Relaxed structures from a DFT study of N on Si's site in Si (Fd-3m)

They can include metastable forms, forms that only their symmetry keeps from distorting, and reference structures, such as a clean host or a free molecule. Many lattices were held, and may come from another functional. Learned potentials proposed many of the starting structures, and made any amorphous part.

A supercell with the defect (1 N and 63 Si atoms, charge -1), relaxed in r2SCAN:
64
Lattice="10.8884 0 0 0 0 10.8885 0 -10.8885 0" pbc="T T T"
Si 3.544 -1.7 0.539
Si 5.77 -10.326 0.561
Si 0.64 -10.186 0.709
Si 3.373 -7.451 0.709
Si 8.787 -7.517 0.67
Si 0.725 -4.69 0.662
Si 6.135 -4.729 0.657
Si 8.799 -2.051 0.66
Si 4.78 -3.266 1.93
Si 7.354 -0.677 1.937
Si 4.719 -8.847 2.045
Si 7.464 -6.118 2.029
Si 10.201 -3.378 2.026
Si 2.044 -0.647 2.037
Si 10.164 -8.83 2.057
Si 2.028 -6.072 2.054
Si 3.372 -10.186 3.441
Si 8.78 -10.223 3.362
Si 0.672 -7.474 3.411
Si 6.121 -7.508 3.391
Si 8.852 -4.768 3.382
Si 3.421 -4.691 3.358
Si 0.695 -2.032 3.387
Si 6.12 -2.032 3.411
Si 4.767 -6.132 4.737
Si 7.497 -3.408 4.747
Si 10.223 -0.672 4.746
Si 7.461 -8.87 4.775
Si 2.026 -8.83 4.806
Si 10.203 -6.121 4.768
Si 2.056 -3.379 4.769
Si 4.752 -0.673 4.783
Si 8.853 -7.516 6.12
Si 0.702 -4.771 6.12
Si 6.139 -4.792 6.097
Si 8.868 -2.045 6.105
Si 0.722 -10.225 6.189
Si 6.126 -10.239 6.172
Si 3.417 -7.52 6.184
Si 3.424 -2.054 6.171
Si 10.199 -8.872 7.511
Si 2.055 -6.122 7.507
Si 7.498 -6.143 7.476
Si 4.836 -3.419 7.476
Si 10.226 -3.41 7.474
Si 7.48 -0.761 7.493
Si 4.755 -8.94 7.606
Si 2.147 -0.678 7.616
Si 8.798 -10.236 8.848
Si 8.876 -4.791 8.834
Si 3.424 -4.73 8.836
Si 0.692 -7.51 8.852
Si 6.118 -7.482 8.852
Si 6.098 -2.061 8.874
Si 0.672 -2.032 8.851
Si 3.522 -10.328 9.2
Si 7.496 -3.418 10.136
Si 7.365 -8.937 10.218
Si 4.754 -6.108 10.215
Si 10.235 -6.133 10.205
Si 2.153 -3.266 10.191
Si 10.187 -0.672 10.218
Si 2.039 -8.85 10.252
N 4.363 -0.252 10.609

A supercell with the defect (1 N and 63 Si atoms, charge -1), relaxed in HSE06:
64
Lattice="10.8884 0 0 0 0 10.8885 0 -10.8885 0" pbc="T T T"
Si 3.549 -1.694 0.535
Si 5.763 -10.325 0.56
Si 0.639 -10.187 0.71
Si 8.785 -7.519 0.669
Si 3.373 -7.448 0.709
Si 0.726 -4.689 0.661
Si 6.138 -4.727 0.653
Si 8.798 -2.053 0.655
Si 4.783 -3.265 1.927
Si 7.352 -0.68 1.933
Si 4.717 -8.844 2.045
Si 7.464 -6.117 2.028
Si 10.201 -3.376 2.024
Si 2.045 -0.647 2.037
Si 10.163 -8.831 2.057
Si 2.027 -6.071 2.054
Si 3.372 -10.186 3.442
Si 8.777 -10.225 3.361
Si 0.672 -7.474 3.411
Si 6.122 -7.508 3.391
Si 8.853 -4.769 3.381
Si 3.423 -4.69 3.356
Si 0.695 -2.032 3.387
Si 6.12 -2.033 3.411
Si 4.766 -6.133 4.737
Si 7.499 -3.409 4.746
Si 10.222 -0.674 4.748
Si 7.46 -8.872 4.775
Si 2.026 -8.831 4.807
Si 10.203 -6.121 4.768
Si 2.058 -3.378 4.769
Si 4.752 -0.673 4.783
Si 8.854 -7.518 6.119
Si 0.703 -4.772 6.119
Si 6.14 -4.795 6.095
Si 8.867 -2.047 6.107
Si 0.723 -10.227 6.192
Si 6.127 -10.243 6.175
Si 3.417 -7.522 6.185
Si 3.428 -2.056 6.172
Si 10.198 -8.873 7.511
Si 2.056 -6.122 7.508
Si 7.5 -6.144 7.473
Si 4.845 -3.418 7.475
Si 10.227 -3.411 7.473
Si 7.475 -0.77 7.498
Si 4.758 -8.941 7.607
Si 2.151 -0.681 7.618
Si 8.795 -10.24 8.846
Si 8.877 -4.794 8.832
Si 3.428 -4.728 8.833
Si 0.692 -7.51 8.852
Si 6.119 -7.481 8.852
Si 0.672 -2.033 8.851
Si 6.078 -2.048 8.893
Si 3.525 -10.326 9.207
Si 7.496 -3.416 10.127
Si 7.363 -8.938 10.215
Si 4.755 -6.106 10.214
Si 10.235 -6.134 10.207
Si 2.156 -3.263 10.189
Si 10.187 -0.672 10.217
Si 2.038 -8.847 10.255
N 4.353 -0.239 10.619

A supercell with the defect (1 N and 63 Si atoms, charge -1), relaxed in PBEsol:
64
Lattice="10.8884 0 0 0 0 10.8885 0 -10.8885 0" pbc="T T T"
Si 3.557 -1.706 0.526
Si 5.777 -10.327 0.56
Si 0.64 -10.188 0.711
Si 3.372 -7.455 0.71
Si 8.789 -7.516 0.669
Si 0.731 -4.684 0.658
Si 6.135 -4.732 0.66
Si 8.797 -2.054 0.662
Si 4.783 -3.263 1.924
Si 7.352 -0.674 1.934
Si 4.721 -8.852 2.044
Si 7.464 -6.12 2.032
Si 10.203 -3.379 2.025
Si 2.052 -0.653 2.029
Si 10.165 -8.83 2.058
Si 2.028 -6.071 2.054
Si 3.371 -10.188 3.44
Si 8.777 -10.224 3.359
Si 0.673 -7.473 3.409
Si 6.121 -7.511 3.393
Si 8.852 -4.768 3.382
Si 3.422 -4.685 3.352
Si 0.695 -2.031 3.385
Si 6.119 -2.03 3.413
Si 4.766 -6.126 4.734
Si 7.498 -3.406 4.747
Si 10.223 -0.666 4.747
Si 7.46 -8.873 4.777
Si 2.025 -8.83 4.806
Si 10.202 -6.121 4.768
Si 2.055 -3.378 4.767
Si 4.75 -0.672 4.785
Si 8.855 -7.519 6.119
Si 0.703 -4.772 6.119
Si 6.142 -4.79 6.098
Si 8.864 -2.041 6.11
Si 0.725 -10.226 6.192
Si 6.124 -10.239 6.176
Si 3.419 -7.518 6.181
Si 3.422 -2.056 6.173
Si 10.198 -8.876 7.512
Si 2.053 -6.125 7.507
Si 7.498 -6.145 7.475
Si 4.836 -3.418 7.479
Si 10.226 -3.408 7.474
Si 7.467 -0.766 7.507
Si 4.75 -8.939 7.604
Si 2.151 -0.674 7.617
Si 8.794 -10.236 8.85
Si 8.874 -4.789 8.832
Si 3.422 -4.732 8.834
Si 0.691 -7.512 8.852
Si 6.117 -7.482 8.854
Si 0.67 -2.028 8.85
Si 6.062 -2.046 8.908
Si 3.525 -10.329 9.195
Si 7.49 -3.417 10.136
Si 7.367 -8.935 10.225
Si 4.752 -6.109 10.217
Si 10.237 -6.128 10.206
Si 2.159 -3.261 10.186
Si 10.184 -0.672 10.221
Si 2.04 -8.855 10.25
N 4.386 -0.263 10.587

A supercell with the defect (1 N and 63 Si atoms, charge -1), relaxed in RPBE:
64
Lattice="10.8884 0 0 0 0 10.8885 0 -10.8885 0" pbc="T T T"
Si 3.552 -1.712 0.531
Si 5.785 -10.322 0.563
Si 0.641 -10.188 0.709
Si 3.373 -7.454 0.708
Si 8.79 -7.515 0.669
Si 0.728 -4.688 0.658
Si 6.136 -4.732 0.659
Si 8.799 -2.054 0.66
Si 4.781 -3.267 1.927
Si 7.357 -0.675 1.936
Si 4.723 -8.848 2.045
Si 7.464 -6.12 2.032
Si 10.202 -3.379 2.026
Si 2.05 -0.652 2.031
Si 10.166 -8.83 2.058
Si 2.028 -6.072 2.053
Si 3.373 -10.188 3.439
Si 8.779 -10.223 3.361
Si 0.674 -7.474 3.409
Si 6.121 -7.508 3.395
Si 8.852 -4.768 3.382
Si 3.423 -4.688 3.354
Si 0.694 -2.031 3.387
Si 6.12 -2.031 3.411
Si 4.765 -6.127 4.737
Si 7.497 -3.407 4.748
Si 10.222 -0.667 4.748
Si 7.46 -8.873 4.777
Si 2.026 -8.831 4.805
Si 10.203 -6.122 4.768
Si 2.056 -3.379 4.768
Si 4.751 -0.673 4.784
Si 8.854 -7.518 6.12
Si 0.702 -4.771 6.119
Si 6.14 -4.789 6.1
Si 8.863 -2.042 6.11
Si 0.723 -10.226 6.191
Si 6.125 -10.24 6.175
Si 3.418 -7.518 6.18
Si 3.423 -2.056 6.172
Si 10.197 -8.875 7.512
Si 2.053 -6.124 7.507
Si 7.498 -6.144 7.475
Si 4.837 -3.416 7.482
Si 10.225 -3.409 7.474
Si 7.466 -0.767 7.507
Si 4.752 -8.937 7.601
Si 2.148 -0.676 7.614
Si 8.795 -10.237 8.849
Si 8.873 -4.789 8.833
Si 3.423 -4.732 8.834
Si 0.69 -7.51 8.852
Si 6.117 -7.483 8.853
Si 0.671 -2.03 8.85
Si 6.063 -2.044 8.908
Si 3.522 -10.324 9.186
Si 7.489 -3.415 10.134
Si 2.039 -8.852 10.249
Si 7.37 -8.933 10.222
Si 4.754 -6.109 10.216
Si 10.234 -6.129 10.206
Si 2.154 -3.267 10.189
Si 10.186 -0.673 10.22
N 4.386 -0.263 10.587
